Relaxed structures: Fm-3m Al(100) on Fm-3m MgS(100)

17 cells of Al(100) on 10 of MgS(100), with [053] along [01-2]; the film is strained by −0.1% and −0.1% in the plane and +0.3% along its normal. The learned potential PET-MAD placed the film on the substrate, for up to three pairs of terminations. DFT then relaxed up to 6 Å on each side of the interface, with the rest of the substrate held and the rest of the film rigid, and the same atoms of each slab alone.

The interface (Al102Mg70S70), relaxed in r2SCAN+rVV10:
242
Lattice="3.6629 10.9889 0 -10.9889 3.6629 0 0 0 43.2" pbc="T T F"
S -1.833 1.828 7.313
S -9.159 5.491 7.313
S -5.496 5.491 7.313
S -1.833 5.491 7.313
S 1.83 5.491 7.313
S -5.496 9.153 7.313
S -1.833 9.154 7.313
S 1.83 9.153 7.313
S -5.496 12.816 7.313
S -1.833 12.816 7.313
Mg -7.329 3.662 7.497
Mg -3.666 3.662 7.497
Mg -0.003 3.662 7.497
Mg -7.329 7.325 7.497
Mg -3.666 7.325 7.497
Mg -0.003 7.325 7.497
Mg -7.329 10.988 7.497
Mg -3.666 10.988 7.497
Mg -0.003 10.988 7.497
Mg 3.66 10.988 7.497
Mg -5.495 1.831 9.925
Mg -1.832 1.831 9.925
Mg -9.158 5.494 9.925
Mg -5.495 5.494 9.925
Mg -1.832 5.494 9.925
Mg 1.831 5.493 9.925
Mg -5.495 9.156 9.925
Mg -1.832 9.156 9.925
Mg 1.831 9.156 9.925
Mg -5.495 12.819 9.925
S -7.327 3.66 10.004
S -3.664 3.66 10.004
S -0.001 3.66 10.004
S -7.327 7.323 10.004
S -3.664 7.323 10.004
S -0.001 7.323 10.004
S -7.327 10.986 10.004
S -3.664 10.986 10.004
S -0.001 10.986 10.004
S 3.662 10.986 10.004
Mg 0 0 12.568
S -5.494 1.832 12.568
S -1.831 1.831 12.568
Mg -7.326 3.663 12.568
Mg -3.663 3.663 12.568
Mg 0 3.663 12.568
S -9.157 5.494 12.568
S -5.494 5.494 12.568
S -1.832 5.494 12.568
S 1.831 5.494 12.568
Mg -7.326 7.326 12.568
Mg -3.663 7.326 12.568
Mg 0 7.326 12.568
S -5.494 9.157 12.568
S -1.831 9.157 12.568
S 1.831 9.157 12.568
Mg -7.326 10.989 12.568
Mg -3.663 10.989 12.568
Mg 0 10.989 12.568
S -5.494 12.82 12.568
S 0 0 15.158
Mg -5.494 1.831 15.158
Mg -1.831 1.831 15.158
S -7.326 3.663 15.158
S -3.663 3.663 15.158
S 0 3.663 15.158
Mg -9.157 5.494 15.158
Mg -5.494 5.494 15.158
Mg -1.832 5.494 15.158
Mg 1.832 5.494 15.158
S -7.326 7.326 15.158
S -3.663 7.326 15.158
S 0 7.326 15.158
Mg -5.494 9.157 15.158
Mg -1.831 9.157 15.158
Mg 1.831 9.157 15.158
S -7.326 10.989 15.158
S -3.663 10.989 15.158
S 0 10.989 15.158
Mg -5.494 12.82 15.158
Mg 0 0 17.748
S -5.494 1.831 17.748
S -1.831 1.831 17.748
Mg -7.326 3.663 17.748
Mg -3.663 3.663 17.748
Mg 0 3.663 17.748
S -9.157 5.494 17.748
S -5.494 5.494 17.748
S -1.832 5.494 17.748
S 1.832 5.494 17.748
Mg -7.326 7.326 17.748
Mg -3.663 7.326 17.748
Mg 0 7.326 17.748
S -5.494 9.157 17.748
S -1.831 9.157 17.748
S 1.831 9.157 17.748
Mg -7.326 10.989 17.748
Mg -3.663 10.989 17.748
Mg 0 10.989 17.748
S -5.494 12.82 17.748
Mg -5.492 1.835 20.346
Mg -1.832 1.83 20.347
S -7.327 3.658 20.323
S -3.671 3.674 20.32
S 0.01 3.666 20.316
Mg -9.163 5.487 20.345
Mg -5.497 5.49 20.349
Mg -1.827 5.487 20.345
Mg 1.829 5.491 20.349
S -7.307 7.335 20.328
S -3.674 7.343 20.331
S -0.007 7.329 20.326
Mg -5.497 9.155 20.313
Mg -1.833 9.155 20.347
Mg 1.825 9.159 20.346
S -7.313 10.972 20.329
S -3.677 10.97 20.332
S -0.02 10.978 20.326
Mg -5.497 12.82 20.349
S -7.324 14.636 20.319
Mg -0.019 0.009 22.89
S -5.502 1.837 22.9
S -1.833 1.831 22.869
Mg -3.648 3.65 22.889
Mg -0.007 3.645 22.888
Mg -7.331 3.661 22.885
S -9.156 5.478 22.887
S -5.495 5.509 22.944
S -1.823 5.497 22.895
Mg -7.365 7.288 22.871
Mg -3.639 7.278 22.867
Mg 0.008 7.312 22.888
S -9.139 9.15 22.924
S 1.814 9.15 22.895
Mg -7.368 11.014 22.872
Mg -3.64 11.027 22.867
Mg 0.016 11.009 22.894
S -5.502 12.795 22.945
S -5.493 9.153 23.037
S -1.863 9.154 22.989
Al -5.397 9.178 25.559
Al -2.571 8.976 25.748
Al -5.628 6.378 25.862
Al -8.197 9.408 25.91
Al -5.19 11.985 25.855
Al -0.423 0.333 26.039
Al -0.224 3.182 26.038
Al -3.07 3.386 26.034
Al -5.856 3.572 26.007
Al -8.609 3.806 26.011
Al -0.026 5.976 26.008
Al -2.842 6.202 25.963
Al -8.398 6.623 25.989
Al 0.215 8.729 26.01
Al 0.39 11.524 26.035
Al -2.416 11.757 25.961
Al -7.972 12.177 25.986
Al -1.746 1.861 28.029
Al -4.555 2.075 28.034
Al 1.291 4.452 28.029
Al -1.531 4.673 28.032
Al -4.338 4.901 28.021
Al -7.12 5.102 28.027
Al -9.924 5.306 28.035
Al 1.499 7.238 28.033
Al -1.333 7.476 28.014
Al -4.126 7.708 27.966
Al -6.886 7.908 27.988
Al 1.701 10.04 28.038
Al -1.127 10.251 28.011
Al -3.917 10.455 27.966
Al -6.676 10.672 27.988
Al -3.692 13.261 28.024
Al -6.475 13.473 28.024
Al -5.405 9.185 30.044
Al -0.449 0.35 30.093
Al -0.237 3.155 30.092
Al -3.041 3.368 30.091
Al -5.84 3.581 30.082
Al -8.637 3.8 30.084
Al -0.027 5.957 30.082
Al -2.833 6.177 30.07
Al -5.62 6.395 30.063
Al -8.416 6.61 30.075
Al 0.194 8.753 30.082
Al -2.616 8.969 30.056
Al -8.2 9.402 30.069
Al 0.407 11.551 30.089
Al -2.398 11.759 30.069
Al -5.187 11.976 30.063
Al -7.981 12.195 30.075
Al -1.744 1.86 32.083
Al -4.545 2.075 32.083
Al 1.272 4.446 32.083
Al -1.529 4.661 32.083
Al -4.33 4.876 32.083
Al -7.131 5.092 32.083
Al -9.932 5.307 32.083
Al 1.488 7.247 32.083
Al -1.313 7.462 32.083
Al -4.114 7.678 32.083
Al -6.915 7.893 32.083
Al 1.703 10.048 32.083
Al -1.098 10.263 32.083
Al -3.899 10.479 32.083
Al -6.7 10.694 32.083
Al -3.684 13.28 32.083
Al -6.485 13.495 32.083
Al -0.454 0.35 34.099
Al -0.238 3.151 34.099
Al -3.039 3.367 34.099
Al -5.84 3.582 34.099
Al -8.641 3.798 34.099
Al -0.023 5.952 34.099
Al -2.824 6.168 34.099
Al -5.625 6.383 34.099
Al -8.426 6.599 34.099
Al 0.193 8.754 34.099
Al -2.608 8.969 34.099
Al -5.409 9.184 34.099
Al -8.21 9.4 34.099
Al 0.408 11.555 34.099
Al -2.393 11.77 34.099
Al -5.194 11.986 34.099
Al -7.995 12.201 34.099
Al -1.746 1.857 36.13
Al -4.547 2.072 36.13
Al 1.27 4.442 36.13
Al -1.531 4.658 36.13
Al -4.332 4.873 36.13
Al -7.133 5.089 36.13
Al -9.934 5.304 36.13
Al 1.486 7.243 36.13
Al -1.315 7.459 36.13
Al -4.116 7.674 36.13
Al -6.917 7.89 36.13
Al 1.701 10.044 36.13
Al -1.1 10.26 36.13
Al -3.901 10.475 36.13
Al -6.702 10.691 36.13
Al -3.685 13.277 36.13
Al -6.486 13.492 36.13

The strained slab of Fm-3m Al(100) alone (Al102), relaxed in r2SCAN+rVV10:
102
Lattice="3.6629 10.9889 0 -10.9889 3.6629 0 0 0 24" pbc="T T F"
Al -0.45 0.352 6.871
Al -0.234 3.153 6.871
Al -3.035 3.368 6.871
Al -5.837 3.584 6.871
Al -8.638 3.799 6.871
Al -0.019 5.954 6.871
Al -2.82 6.169 6.871
Al -5.621 6.385 6.871
Al -8.422 6.6 6.871
Al 0.197 8.755 6.871
Al -2.604 8.97 6.871
Al -5.406 9.186 6.871
Al -8.207 9.401 6.871
Al 0.412 11.556 6.871
Al -2.389 11.771 6.871
Al -5.19 11.987 6.871
Al -7.991 12.203 6.871
Al -1.742 1.86 8.95
Al -4.544 2.076 8.95
Al 1.274 4.446 8.95
Al -1.527 4.661 8.95
Al -4.328 4.877 8.95
Al -7.129 5.092 8.95
Al -9.93 5.308 8.95
Al 1.49 7.247 8.95
Al -1.312 7.462 8.95
Al -4.113 7.678 8.95
Al -6.914 7.893 8.95
Al 1.705 10.048 8.95
Al -1.096 10.263 8.95
Al -3.897 10.479 8.95
Al -6.698 10.694 8.95
Al -3.682 13.28 8.95
Al -6.483 13.495 8.95
Al -0.45 0.352 11.015
Al -0.234 3.153 11.015
Al -3.035 3.369 11.015
Al -5.836 3.584 11.015
Al -8.637 3.8 11.015
Al -0.019 5.954 11.015
Al -2.82 6.17 11.015
Al -5.621 6.385 11.015
Al -8.422 6.601 11.015
Al 0.197 8.755 11.015
Al -2.604 8.971 11.015
Al -5.405 9.186 11.015
Al -8.206 9.402 11.015
Al 0.412 11.556 11.015
Al -2.389 11.772 11.015
Al -5.19 11.987 11.015
Al -7.991 12.203 11.015
Al -1.742 1.86 13.011
Al -4.543 2.076 13.011
Al 1.274 4.446 13.011
Al -1.527 4.662 13.011
Al -4.328 4.877 13.011
Al -7.129 5.093 13.011
Al -9.93 5.308 13.011
Al 1.49 7.247 13.011
Al -1.311 7.463 13.011
Al -4.112 7.678 13.011
Al -6.913 7.894 13.011
Al 1.705 10.048 13.011
Al -1.096 10.264 13.011
Al -3.897 10.479 13.011
Al -6.698 10.695 13.011
Al -3.681 13.28 13.011
Al -6.482 13.496 13.011
Al -0.451 0.351 15.027
Al -0.236 3.152 15.027
Al -3.037 3.367 15.027
Al -5.838 3.583 15.027
Al -8.639 3.798 15.027
Al -0.02 5.953 15.027
Al -2.821 6.169 15.027
Al -5.623 6.384 15.027
Al -8.424 6.599 15.027
Al 0.195 8.754 15.027
Al -2.606 8.97 15.027
Al -5.407 9.185 15.027
Al -8.208 9.401 15.027
Al 0.411 11.555 15.027
Al -2.391 11.771 15.027
Al -5.192 11.986 15.027
Al -7.993 12.202 15.027
Al -1.744 1.857 17.058
Al -4.545 2.073 17.058
Al 1.273 4.443 17.058
Al -1.529 4.658 17.058
Al -4.33 4.874 17.058
Al -7.131 5.089 17.058
Al -9.932 5.305 17.058
Al 1.488 7.244 17.058
Al -1.313 7.459 17.058
Al -4.114 7.675 17.058
Al -6.915 7.89 17.058
Al 1.703 10.045 17.058
Al -1.098 10.261 17.058
Al -3.899 10.476 17.058
Al -6.7 10.692 17.058
Al -3.683 13.277 17.058
Al -6.484 13.492 17.058
